Relaxed crystal structures

WOI3 (P42/mnm), relaxed in r2SCAN+rVV10:
{"group": "P4_2/mnm", "cell": {"a": 12.631, "c": 3.78}, "sites": [["W", "4f", 0.1169, 0.1169, 0], ["O", "4g", 0.3879, 0.6121, 0], ["I", "4g", 0.1067, 0.8933, 0], ["I", "8i", 0.1082, 0.3276, 0]]}

TaOF3 (Cmcm), relaxed in r2SCAN+rVV10:
{"group": "Cmcm", "cell": {"a": 8.192, "b": 5.57, "c": 5.6}, "sites": [["Ta", "4c", 0, 0.2239, 0.25], ["O", "4a", 0, 0, 0], ["F", "4b", 0, 0.5, 0], ["F", "8g", 0.2245, 0.2899, 0.25]]}

TaOF3 (I4/m), relaxed in r2SCAN+rVV10:
{"group": "I4/m", "cell": {"a": 11.418, "c": 4.043}, "sites": [["Ta", "8h", 0.0533, 0.2308, 0], ["O", "8h", 0.1434, 0.0879, 0], ["F", "8h", 0.1955, 0.3167, 0], ["F", "8h", 0.9723, 0.3732, 0], ["F", "8h", 0.0554, 0.2303, 0.5]]}

NbOF3 (I-4), relaxed in r2SCAN+rVV10:
{"group": "I-4", "cell": {"a": 11.785, "c": 3.858}, "sites": [["Nb", "8g", 0.0562, 0.2405, 0.049], ["F", "8g", 0.1377, 0.0849, 0.0004], ["F", "8g", 0.196, 0.3107, 0.003], ["F", "8g", 0.9669, 0.3686, 0.0044], ["O", "8g", 0.0516, 0.2214, 0.5088]]}

VOF3 (I-4), relaxed in r2SCAN+rVV10:
{"group": "I-4", "cell": {"a": 11.207, "c": 3.966}, "sites": [["V", "8g", 0.0538, 0.2334, 0.0919], ["F", "8g", 0.1334, 0.082, 0.0018], ["F", "8g", 0.1888, 0.3007, 1.0082], ["F", "8g", 0.9674, 0.3567, 1.0076], ["O", "8g", 0.0512, 0.2234, 0.4881]]}

WOF3 (P42/mnm), relaxed in r2SCAN+rVV10:
{"group": "P4_2/mnm", "cell": {"a": 8.199, "c": 3.745}, "sites": [["W", "4f", 0.1174, 0.1174, 0], ["O", "4g", 0.3915, 0.6085, 0], ["F", "4g", 0.1371, 0.8629, 0], ["F", "8i", 0.1052, 0.3421, 0]]}

NbOF3 (P-421m), relaxed in r2SCAN+rVV10:
{"group": "P-42_1m", "cell": {"a": 8.292, "c": 3.85}, "sites": [["Nb", "4e", 0.1462, 0.6462, 0.2938], ["O", "4e", 0.1284, 0.6284, 0.7579], ["F", "4e", 0.3961, 0.8961, 0.7454], ["F", "8f", 0.1221, 0.8659, 0.2514]]}

VOF3 (I-4), relaxed in r2SCAN:
{"group": "I-4", "cell": {"a": 11.496, "c": 4.035}, "sites": [["V", "8g", 0.0517, 0.2277, 0.0949], ["F", "8g", 0.1295, 0.0805, 0.0015], ["F", "8g", 0.1827, 0.2938, 0.0094], ["F", "8g", 0.9657, 0.3464, 0.0103], ["O", "8g", 0.0496, 0.2187, 0.4837]]}
